Relaxed structures: Cs4SnPI3

A uniaxial stress strained Cs4SnPI3 along [0001]. Positive strain is tensile. Indices refer to the conventional cell of the ordered crystal (P-6m2). The atoms and the rest of the lattice relaxed, so that the only stress is the imposed one.

Cs4SnPI3 (P-6m2), +0.5% uniaxial strain along [0001], relaxed in PBE (Quantum ESPRESSO):
{"group": "P-6m2", "cell": {"a": 11.009, "c": 5.023}, "sites": [["Cs", "1f", "2/3", "1/3", 0.5], ["Cs", "3k", 0.186, 0.3719, 0.5], ["I", "3j", 0.5012, 0.0024, 0], ["P", "1b", 0, 0, 0.5], ["Sn", "1a", 0, 0, 0]]}

Cs4SnPI3 (P-6m2), +1% uniaxial strain along [0001], relaxed in PBE (Quantum ESPRESSO):
{"group": "P-6m2", "cell": {"a": 11.001, "c": 5.048}, "sites": [["Cs", "1f", "2/3", "1/3", 0.5], ["Cs", "3k", 0.1861, 0.3722, 0.5], ["I", "3j", 0.5011, 0.0023, 0], ["P", "1b", 0, 0, 0.5], ["Sn", "1a", 0, 0, 0]]}

Cs4SnPI3 (P-6m2), +1.5% uniaxial strain along [0001], relaxed in PBE (Quantum ESPRESSO):
{"group": "P-6m2", "cell": {"a": 10.983, "c": 5.073}, "sites": [["Cs", "1f", "2/3", "1/3", 0.5], ["Cs", "3k", 0.1863, 0.3726, 0.5], ["I", "3j", 0.5011, 0.0022, 0], ["P", "1b", 0, 0, 0.5], ["Sn", "1a", 0, 0, 0]]}

Cs4SnPI3 (P-6m2), +1.5% uniaxial strain along [0001], other dimensions held, relaxed in PBE (Quantum ESPRESSO):
{"group": "P-6m2", "cell": {"a": 11.026, "c": 5.073}, "sites": [["Cs", "1f", "2/3", "1/3", 0.5], ["Cs", "3k", 0.186, 0.3721, 0.5], ["I", "3j", 0.5009, 0.0018, 0], ["P", "1b", 0, 0, 0.5], ["Sn", "1a", 0, 0, 0]]}
